Relaxed structures: Pm-3m ScPt3(100) on Cmce FeSi2(110)

6 cells of ScPt3(100) on 2 of FeSi2(110), with [010] along [001]; the film is strained by +4.5% and −2.6% in the plane and −0.4% along its normal. The learned potential PET-MAD placed the film on the substrate, for up to three pairs of terminations. DFT then relaxed up to 6 Å on each side of the interface, with the rest of the substrate held and the rest of the film rigid, and the same atoms of each slab alone.

The interface (64 Fe, 54 Pt, 18 Sc and 128 Si atoms), relaxed in r2SCAN+rVV10:
264
Lattice="0 7.7428 0 -12.4596 0 0 0 0 48" pbc="T T F"
Si -7.665 2.154 6.756
Si -1.435 2.154 6.756
Si -10.728 3.487 6.793
Si -4.498 3.487 6.793
Si -10.453 7.396 6.954
Si -4.223 7.396 6.954
Si -7.282 5.646 7.082
Si -1.052 5.646 7.082
Fe -11.83 1.52 7.349
Fe -5.6 1.52 7.349
Fe -8.192 0.039 7.474
Fe -1.962 0.039 7.474
Fe -8.718 3.915 7.821
Fe -2.488 3.915 7.821
Fe -11.266 5.393 7.941
Fe -5.036 5.393 7.941
Si -9.626 1.769 8.074
Si -3.396 1.769 8.074
Si -6.441 3.582 8.255
Si -0.211 3.582 8.255
Si -12.427 7.351 8.492
Si -6.198 7.351 8.492
Si -9.178 6.026 8.61
Si -2.948 6.026 8.61
Si -11.589 1.771 9.622
Si -5.359 1.771 9.622
Si -8.327 0.38 9.722
Si -2.097 0.38 9.722
Si -8.123 4.256 9.999
Si -1.893 4.256 9.999
Si -11.155 5.977 10.143
Si -4.925 5.977 10.143
Fe -9.488 2.411 10.32
Fe -3.259 2.411 10.32
Fe -12.078 3.868 10.466
Fe -5.848 3.868 10.466
Fe -6.35 7.742 10.84
Fe -0.121 7.742 10.84
Fe -8.945 6.281 10.984
Fe -2.716 6.281 10.984
Si -7.263 2.113 11.11
Si -1.033 2.113 11.11
Si -10.312 0.374 11.261
Si -4.082 0.374 11.261
Si -10.094 4.253 11.556
Si -3.864 4.253 11.556
Si -6.839 5.629 11.638
Si -0.609 5.629 11.638
Si -9.214 2.114 12.633
Si -2.984 2.114 12.633
Si -12.191 3.487 12.73
Si -5.961 3.487 12.73
Si -11.968 7.358 13.014
Si -5.738 7.358 13.014
Si -8.791 5.629 13.171
Si -2.561 5.629 13.171
Fe -7.109 1.452 13.303
Fe -0.879 1.452 13.303
Fe -9.697 0 13.447
Fe -3.467 0 13.447
Fe -10.21 3.871 13.85
Fe -3.98 3.871 13.85
Fe -6.568 5.323 13.993
Fe -0.338 5.323 13.993
Si -11.116 1.758 14.126
Si -4.886 1.758 14.126
Si -7.939 3.487 14.282
Si -1.709 3.487 14.282
Si -7.715 7.358 14.567
Si -1.486 7.358 14.567
Si -10.693 5.985 14.664
Si -4.463 5.985 14.664
Si -6.838 1.758 15.659
Si -0.608 1.758 15.659
Si -9.815 0.385 15.756
Si -3.585 0.385 15.756
Si -9.592 4.256 16.04
Si -3.362 4.256 16.04
Si -6.415 5.985 16.197
Si -0.185 5.985 16.197
Fe -10.963 2.42 16.329
Fe -4.733 2.42 16.329
Fe -7.321 3.871 16.473
Fe -1.091 3.871 16.473
Fe -7.834 0 16.876
Fe -1.604 0 16.876
Fe -10.421 6.291 17.019
Fe -4.191 6.291 17.019
Si -8.739 2.114 17.152
Si -2.51 2.114 17.152
Si -11.793 0.385 17.308
Si -5.563 0.385 17.308
Si -11.569 4.256 17.593
Si -5.339 4.256 17.593
Si -8.317 5.629 17.69
Si -2.087 5.629 17.69
Si -10.692 2.114 18.685
Si -4.462 2.114 18.685
Si -7.439 3.487 18.782
Si -1.209 3.487 18.782
Si -7.216 7.358 19.066
Si -0.986 7.358 19.066
Si -10.269 5.629 19.223
Si -4.039 5.629 19.223
Fe -8.587 1.452 19.355
Fe -2.357 1.452 19.355
Fe -11.174 0 19.499
Fe -4.944 0 19.499
Fe -11.688 3.871 19.902
Fe -5.458 3.871 19.902
Fe -8.045 5.323 20.045
Fe -1.815 5.323 20.045
Si -6.363 1.758 20.178
Si -0.134 1.758 20.178
Si -9.416 3.487 20.334
Si -3.187 3.487 20.334
Si -9.193 7.358 20.619
Si -2.963 7.358 20.619
Si -12.17 5.985 20.716
Si -5.941 5.985 20.716
Si -8.316 1.758 21.711
Si -2.086 1.758 21.711
Si -11.293 0.385 21.808
Si -5.063 0.385 21.808
Si -11.069 4.256 22.092
Si -4.84 4.256 22.092
Si -7.893 5.985 22.249
Si -1.663 5.985 22.249
Fe -12.441 2.42 22.381
Fe -6.211 2.42 22.381
Fe -8.798 3.871 22.525
Fe -2.568 3.871 22.525
Fe -9.312 0 22.928
Fe -3.082 0 22.928
Fe -11.899 6.291 23.071
Fe -5.669 6.291 23.071
Si -10.217 2.114 23.204
Si -3.987 2.114 23.204
Si -7.04 0.385 23.36
Si -0.811 0.385 23.36
Si -6.817 4.256 23.645
Si -0.587 4.256 23.645
Si -9.794 5.629 23.742
Si -3.565 5.629 23.742
Si -12.169 2.115 24.741
Si -5.955 2.113 24.733
Si -8.925 3.493 24.84
Si -2.678 3.477 24.825
Si -8.701 7.372 25.126
Si -2.458 7.352 25.115
Si -11.733 5.627 25.28
Si -5.523 5.637 25.273
Fe -3.837 1.446 25.391
Fe -10.067 1.468 25.422
Fe -6.431 0.012 25.553
Fe -0.189 7.74 25.553
Fe -6.945 3.883 25.947
Fe -0.703 3.862 25.963
Fe -9.523 5.335 26.113
Fe -3.285 5.321 26.074
Si -1.619 1.738 26.236
Si -7.859 1.768 26.263
Si -4.661 3.476 26.345
Si -10.892 3.489 26.422
Si -10.678 7.381 26.689
Si -4.452 7.367 26.663
Si -7.424 6.014 26.782
Si -1.159 5.97 26.766
Si -3.592 1.724 27.749
Si -9.846 1.761 27.814
Si -6.536 0.423 27.885
Si -0.328 0.362 27.878
Si -6.301 4.232 28.099
Si -0.088 4.144 28.178
Si -3.079 6 28.239
Si -9.395 6.042 28.331
Fe -1.499 2.354 28.423
Fe -7.702 2.424 28.459
Fe -4.016 3.857 28.472
Fe -10.262 3.867 28.594
Fe -4.566 0.006 28.948
Fe -10.794 7.742 28.986
Fe -7.104 6.297 29.106
Fe -0.948 6.268 29.093
Si -5.457 2.223 29.299
Si -2.364 0.375 29.479
Si -8.492 0.466 29.502
Si -11.855 1.98 29.498
Si -4.964 5.613 29.538
Si -2.11 4.186 29.603
Si -8.237 4.379 29.594
Si -11.36 5.507 29.785
Pt -1.313 1.578 31.177
Pt -3.686 3.307 31.223
Pt -9.809 1.256 31.326
Pt -3.633 7.127 31.347
Pt -11.9 7.215 31.331
Pt -5.673 1.262 31.385
Pt -7.691 3.099 31.407
Pt -11.711 3.393 31.36
Pt -9.667 5.134 31.442
Pt -1.447 5.309 31.515
Pt -7.713 7.111 31.493
Pt -5.776 5.219 31.586
Pt -3.565 1.389 33.308
Pt -7.729 1.313 33.444
Pt -11.921 1.352 33.355
Sc -9.805 3.246 33.386
Sc -5.655 3.225 33.404
Sc -1.511 3.287 33.356
Pt -3.579 5.202 33.374
Pt -11.918 5.275 33.413
Sc -9.831 7.163 33.366
Sc -1.55 7.264 33.364
Pt -7.761 5.179 33.459
Sc -5.643 7.156 33.453
Pt -9.842 1.336 35.346
Pt -1.52 1.37 35.347
Pt -11.905 3.29 35.332
Pt -3.584 3.278 35.341
Pt -9.844 5.212 35.347
Pt -1.521 5.234 35.332
Pt -3.584 7.165 35.328
Pt -5.656 1.34 35.376
Pt -7.754 3.261 35.367
Pt -5.66 5.2 35.351
Pt -7.761 7.136 35.376
Pt -11.913 7.176 35.355
Pt -11.903 1.346 37.307
Pt -7.75 1.346 37.307
Pt -3.597 1.346 37.307
Sc -9.832 3.28 37.306
Sc -5.678 3.28 37.306
Sc -1.525 3.28 37.306
Pt -11.903 5.217 37.307
Pt -7.75 5.217 37.307
Pt -3.597 5.217 37.307
Sc -9.832 7.152 37.306
Sc -5.678 7.152 37.306
Sc -1.525 7.152 37.306
Pt -9.825 1.346 39.294
Pt -5.671 1.346 39.294
Pt -1.518 1.346 39.294
Pt -11.903 3.282 39.292
Pt -7.75 3.282 39.292
Pt -3.597 3.282 39.292
Pt -9.825 5.217 39.294
Pt -5.671 5.217 39.294
Pt -1.518 5.217 39.294
Pt -11.903 7.153 39.292
Pt -7.75 7.153 39.292
Pt -3.597 7.153 39.292
Pt -11.907 1.344 41.223
Pt -7.754 1.344 41.223
Pt -3.601 1.344 41.223
Pt -11.907 5.216 41.223
Pt -7.754 5.216 41.223
Pt -3.601 5.216 41.223
Sc -9.829 3.281 41.286
Sc -5.676 3.281 41.286
Sc -1.523 3.281 41.286
Sc -9.829 7.152 41.286
Sc -5.676 7.152 41.286
Sc -1.523 7.152 41.286

The strained slab of Pm-3m ScPt3(100) alone (54 Pt and 18 Sc atoms), relaxed in r2SCAN+rVV10:
72
Lattice="0 7.7428 0 -12.4596 0 0 0 0 23.04" pbc="T T F"
Pt -9.926 1.369 6.622
Pt -5.773 1.369 6.622
Pt -1.62 1.369 6.622
Pt -12.003 3.305 6.622
Pt -7.85 3.305 6.622
Pt -3.697 3.305 6.622
Pt -9.926 5.24 6.622
Pt -5.773 5.24 6.622
Pt -1.62 5.24 6.622
Pt -12.003 7.176 6.622
Pt -7.85 7.176 6.622
Pt -3.697 7.176 6.622
Pt -12.003 1.369 8.517
Pt -7.85 1.369 8.517
Pt -3.697 1.369 8.517
Sc -9.926 3.305 8.473
Sc -5.773 3.305 8.473
Sc -1.62 3.304 8.473
Pt -12.003 5.24 8.517
Pt -7.85 5.241 8.517
Pt -3.697 5.24 8.517
Sc -9.927 7.176 8.473
Sc -5.773 7.176 8.473
Sc -1.62 7.176 8.473
Pt -9.926 1.369 10.493
Pt -5.772 1.369 10.493
Pt -1.619 1.369 10.493
Pt -12.003 3.305 10.464
Pt -7.85 3.305 10.464
Pt -3.697 3.305 10.464
Pt -9.926 5.24 10.493
Pt -5.772 5.24 10.493
Pt -1.619 5.24 10.493
Pt -12.003 7.176 10.464
Pt -7.85 7.176 10.464
Pt -3.697 7.176 10.464
Pt -12.001 1.37 12.431
Pt -7.847 1.37 12.431
Pt -3.694 1.37 12.431
Sc -9.929 3.304 12.431
Sc -5.776 3.304 12.431
Sc -1.623 3.304 12.431
Pt -12.001 5.241 12.431
Pt -7.847 5.241 12.431
Pt -3.694 5.241 12.431
Sc -9.929 7.176 12.431
Sc -5.776 7.176 12.431
Sc -1.623 7.176 12.431
Pt -9.922 1.369 14.419
Pt -5.769 1.369 14.419
Pt -1.615 1.369 14.419
Pt -12 3.306 14.417
Pt -7.847 3.306 14.417
Pt -3.694 3.306 14.417
Pt -9.922 5.241 14.419
Pt -5.769 5.241 14.419
Pt -1.615 5.241 14.419
Pt -12 7.177 14.417
Pt -7.847 7.177 14.417
Pt -3.694 7.177 14.417
Pt -12.004 1.368 16.348
Pt -7.851 1.368 16.348
Pt -3.698 1.368 16.348
Pt -12.004 5.239 16.348
Pt -7.851 5.239 16.348
Pt -3.698 5.239 16.348
Sc -9.926 3.305 16.411
Sc -5.773 3.305 16.411
Sc -1.62 3.305 16.411
Sc -9.926 7.176 16.411
Sc -5.773 7.176 16.411
Sc -1.62 7.176 16.411

The interface (64 Fe, 54 Pt, 18 Sc and 128 Si atoms), relaxed in r2SCAN+rVV10:
264
Lattice="0 7.7428 0 -12.4596 0 0 0 0 48" pbc="T T F"
Si -7.665 2.154 6.755
Si -1.435 2.154 6.755
Si -10.728 3.487 6.793
Si -4.498 3.487 6.793
Si -10.453 7.396 6.953
Si -4.223 7.396 6.953
Si -7.282 5.646 7.082
Si -1.052 5.646 7.082
Fe -11.83 1.52 7.349
Fe -5.6 1.52 7.349
Fe -8.192 0.039 7.473
Fe -1.962 0.039 7.473
Fe -8.718 3.915 7.82
Fe -2.488 3.915 7.82
Fe -11.266 5.393 7.94
Fe -5.036 5.393 7.94
Si -9.626 1.769 8.074
Si -3.396 1.769 8.074
Si -6.441 3.582 8.255
Si -0.211 3.582 8.255
Si -12.427 7.351 8.492
Si -6.198 7.351 8.492
Si -9.178 6.026 8.61
Si -2.948 6.026 8.61
Si -11.589 1.771 9.622
Si -5.359 1.771 9.622
Si -8.327 0.38 9.722
Si -2.097 0.38 9.722
Si -8.123 4.256 9.998
Si -1.893 4.256 9.998
Si -11.155 5.977 10.143
Si -4.925 5.977 10.143
Fe -9.488 2.411 10.32
Fe -3.259 2.411 10.32
Fe -12.078 3.868 10.466
Fe -5.848 3.868 10.466
Fe -6.35 7.742 10.839
Fe -0.121 7.742 10.839
Fe -8.945 6.281 10.984
Fe -2.716 6.281 10.984
Si -7.263 2.113 11.11
Si -1.033 2.113 11.11
Si -10.312 0.374 11.261
Si -4.082 0.374 11.261
Si -10.094 4.253 11.556
Si -3.864 4.253 11.556
Si -6.839 5.629 11.638
Si -0.609 5.629 11.638
Si -9.214 2.114 12.632
Si -2.984 2.114 12.632
Si -12.191 3.487 12.729
Si -5.961 3.487 12.729
Si -11.968 7.358 13.014
Si -5.738 7.358 13.014
Si -8.791 5.629 13.171
Si -2.561 5.629 13.171
Fe -7.109 1.452 13.303
Fe -0.879 1.452 13.303
Fe -9.697 0 13.446
Fe -3.467 0 13.446
Fe -10.21 3.871 13.85
Fe -3.98 3.871 13.85
Fe -6.568 5.323 13.993
Fe -0.338 5.323 13.993
Si -11.116 1.758 14.125
Si -4.886 1.758 14.125
Si -7.939 3.487 14.282
Si -1.709 3.487 14.282
Si -7.715 7.358 14.567
Si -1.486 7.358 14.567
Si -10.693 5.985 14.664
Si -4.463 5.985 14.664
Si -6.838 1.758 15.658
Si -0.608 1.758 15.658
Si -9.815 0.385 15.755
Si -3.585 0.385 15.755
Si -9.592 4.256 16.04
Si -3.362 4.256 16.04
Si -6.415 5.985 16.197
Si -0.185 5.985 16.197
Fe -10.963 2.42 16.329
Fe -4.733 2.42 16.329
Fe -7.321 3.871 16.472
Fe -1.091 3.871 16.472
Fe -7.834 0 16.876
Fe -1.604 0 16.876
Fe -10.421 6.291 17.019
Fe -4.191 6.291 17.019
Si -8.739 2.114 17.151
Si -2.51 2.114 17.151
Si -11.793 0.385 17.308
Si -5.563 0.385 17.308
Si -11.569 4.256 17.593
Si -5.339 4.256 17.593
Si -8.317 5.629 17.69
Si -2.087 5.629 17.69
Si -10.692 2.114 18.684
Si -4.462 2.114 18.684
Si -7.439 3.487 18.782
Si -1.209 3.487 18.782
Si -7.216 7.358 19.066
Si -0.986 7.358 19.066
Si -10.269 5.629 19.223
Si -4.039 5.629 19.223
Fe -8.587 1.452 19.355
Fe -2.357 1.452 19.355
Fe -11.174 0 19.498
Fe -4.944 0 19.498
Fe -11.688 3.871 19.902
Fe -5.458 3.871 19.902
Fe -8.045 5.323 20.045
Fe -1.815 5.323 20.045
Si -6.363 1.758 20.177
Si -0.134 1.758 20.177
Si -9.416 3.487 20.334
Si -3.187 3.487 20.334
Si -9.193 7.358 20.619
Si -2.963 7.358 20.619
Si -12.17 5.985 20.716
Si -5.941 5.985 20.716
Si -8.316 1.758 21.71
Si -2.086 1.758 21.71
Si -11.293 0.385 21.808
Si -5.063 0.385 21.808
Si -11.069 4.256 22.092
Si -4.84 4.256 22.092
Si -7.893 5.985 22.249
Si -1.663 5.985 22.249
Fe -12.441 2.42 22.381
Fe -6.211 2.42 22.381
Fe -8.798 3.871 22.524
Fe -2.568 3.871 22.524
Fe -9.312 0 22.928
Fe -3.082 0 22.928
Fe -11.899 6.291 23.071
Fe -5.669 6.291 23.071
Si -10.217 2.114 23.203
Si -3.987 2.114 23.203
Si -7.04 0.385 23.36
Si -0.811 0.385 23.36
Si -6.817 4.256 23.645
Si -0.587 4.256 23.645
Si -9.794 5.629 23.742
Si -3.565 5.629 23.742
Si -12.169 2.121 24.732
Si -5.948 2.109 24.747
Si -8.903 3.47 24.837
Si -2.693 3.501 24.823
Si -8.689 7.349 25.122
Si -2.465 7.378 25.115
Si -11.741 5.634 25.268
Si -5.513 5.628 25.28
Fe -10.061 1.442 25.41
Fe -3.833 1.471 25.405
Fe -0.192 0.02 25.558
Fe -6.432 7.739 25.558
Fe -0.715 3.905 25.935
Fe -6.926 3.854 25.974
Fe -9.519 5.315 26.081
Fe -3.27 5.341 26.098
Si -1.618 1.793 26.233
Si -7.842 1.734 26.292
Si -10.877 3.461 26.36
Si -4.654 3.508 26.404
Si -10.675 7.346 26.668
Si -4.454 7.369 26.655
Si -7.411 5.961 26.778
Si -1.174 6.03 26.774
Si -3.584 1.766 27.731
Si -9.837 1.692 27.81
Si -6.56 0.324 27.922
Si -0.343 0.46 27.861
Si -0.08 4.187 28.075
Si -6.31 4.136 28.189
Si -9.391 5.961 28.284
Si -3.096 6.087 28.295
Fe -1.513 2.482 28.428
Fe -10.291 3.801 28.511
Fe -7.711 2.312 28.555
Fe -3.982 3.865 28.583
Fe -4.555 7.7 28.905
Fe -10.839 7.665 28.963
Fe -7.18 6.187 29.096
Fe -0.885 6.442 29.168
Si -5.381 2.003 29.332
Si -11.793 2.135 29.301
Si -8.554 0.291 29.474
Si -2.364 0.617 29.487
Si -8.337 4.232 29.575
Si -11.32 5.499 29.592
Si -5.029 5.588 29.571
Si -1.984 4.504 29.651
Pt -12.258 1.001 31.329
Pt -4.135 1.138 31.386
Sc -10.23 3.119 31.439
Pt -8.205 1.226 31.54
Pt -3.956 4.825 31.498
Pt -0.068 4.997 31.513
Sc -6.192 7.059 31.528
Sc -1.961 2.768 31.568
Sc -6.216 3.185 31.605
Sc -2.11 6.799 31.634
Sc -10.206 6.985 31.642
Pt -8.162 5.096 31.658
Pt -12.349 3.015 33.414
Pt -1.974 1.05 33.489
Pt -10.29 1.171 33.489
Pt -6.109 1.162 33.475
Pt -4.05 2.991 33.508
Pt -8.215 3.104 33.534
Pt -1.997 4.903 33.507
Pt -10.313 4.995 33.468
Pt -6.079 5.029 33.51
Pt -12.366 6.927 33.486
Pt -4.075 6.911 33.483
Pt -8.181 7.011 33.538
Pt -12.361 1.121 35.458
Pt -4.042 1.094 35.483
Pt -8.198 1.153 35.495
Sc -1.967 3.034 35.48
Sc -10.285 3.072 35.485
Sc -6.118 3.064 35.482
Pt -12.35 4.976 35.452
Pt -8.201 5.024 35.476
Pt -4.044 4.98 35.48
Sc -10.285 6.938 35.47
Sc -6.122 6.946 35.492
Sc -1.971 6.897 35.48
Pt -10.279 1.122 37.425
Pt -6.126 1.122 37.425
Pt -1.972 1.122 37.425
Pt -12.356 3.057 37.424
Pt -8.203 3.057 37.424
Pt -4.05 3.057 37.424
Pt -10.279 4.994 37.425
Pt -6.126 4.994 37.425
Pt -1.972 4.994 37.425
Pt -12.356 6.928 37.424
Pt -8.203 6.928 37.424
Pt -4.05 6.928 37.424
Pt -12.357 1.122 39.376
Pt -8.204 1.122 39.376
Pt -4.051 1.122 39.376
Sc -10.277 3.057 39.442
Sc -6.124 3.057 39.442
Sc -1.971 3.057 39.442
Pt -12.357 4.993 39.376
Pt -8.204 4.993 39.376
Pt -4.051 4.993 39.376
Sc -10.277 6.928 39.442
Sc -6.124 6.928 39.442
Sc -1.971 6.928 39.442
Pt -10.279 1.122 41.273
Pt -6.126 1.122 41.273
Pt -1.973 1.122 41.273
Pt -12.357 3.057 41.282
Pt -8.204 3.057 41.282
Pt -4.05 3.057 41.282
Pt -10.279 4.994 41.273
Pt -6.126 4.994 41.273
Pt -1.973 4.994 41.273
Pt -12.357 6.929 41.282
Pt -8.204 6.929 41.282
Pt -4.05 6.929 41.282

The strained slab of Pm-3m ScPt3(100) alone (54 Pt and 18 Sc atoms), relaxed in r2SCAN+rVV10:
72
Lattice="0 7.7428 0 -12.4596 0 0 0 0 23.04" pbc="T T F"
Pt -12.302 1.149 6.728
Pt -3.995 1.149 6.728
Pt -8.149 1.15 6.728
Sc -10.224 3.085 6.702
Sc -6.07 3.085 6.701
Sc -1.918 3.085 6.701
Pt -12.302 5.021 6.728
Pt -8.149 5.02 6.728
Pt -3.995 5.021 6.728
Sc -10.223 6.956 6.701
Sc -6.071 6.956 6.702
Sc -1.917 6.956 6.701
Pt -10.225 1.149 8.63
Pt -6.071 1.149 8.63
Pt -1.918 1.149 8.629
Pt -12.301 3.085 8.635
Pt -8.148 3.085 8.636
Pt -3.995 3.085 8.635
Pt -10.225 5.021 8.629
Pt -6.071 5.021 8.63
Pt -1.918 5.021 8.63
Pt -12.301 6.956 8.635
Pt -8.148 6.956 8.634
Pt -3.995 6.956 8.635
Pt -12.301 1.149 10.599
Pt -8.148 1.149 10.599
Pt -3.994 1.149 10.599
Sc -10.224 3.085 10.601
Sc -6.071 3.085 10.601
Sc -1.918 3.085 10.601
Pt -12.301 5.02 10.599
Pt -8.148 5.021 10.599
Pt -3.994 5.02 10.599
Sc -10.224 6.957 10.601
Sc -6.071 6.957 10.601
Sc -1.918 6.957 10.601
Pt -10.224 1.15 12.554
Pt -6.071 1.15 12.554
Pt -1.918 1.15 12.554
Pt -12.301 3.084 12.553
Pt -8.148 3.084 12.553
Pt -3.995 3.084 12.553
Pt -10.224 5.022 12.554
Pt -6.071 5.022 12.554
Pt -1.918 5.022 12.554
Pt -12.301 6.956 12.553
Pt -8.148 6.956 12.553
Pt -3.995 6.956 12.553
Pt -12.302 1.149 14.504
Pt -8.149 1.149 14.504
Pt -3.996 1.149 14.504
Pt -12.302 5.021 14.504
Pt -8.149 5.021 14.504
Pt -3.996 5.021 14.504
Sc -10.223 3.085 14.571
Sc -6.069 3.085 14.571
Sc -1.916 3.085 14.571
Sc -10.223 6.956 14.571
Sc -6.069 6.956 14.571
Sc -1.916 6.956 14.571
Pt -10.225 1.15 16.402
Pt -6.071 1.15 16.402
Pt -1.918 1.15 16.402
Pt -12.302 3.085 16.41
Pt -8.149 3.085 16.41
Pt -3.995 3.085 16.41
Pt -10.225 5.021 16.402
Pt -6.071 5.021 16.402
Pt -1.918 5.021 16.402
Pt -12.302 6.957 16.41
Pt -8.149 6.957 16.41
Pt -3.995 6.957 16.41
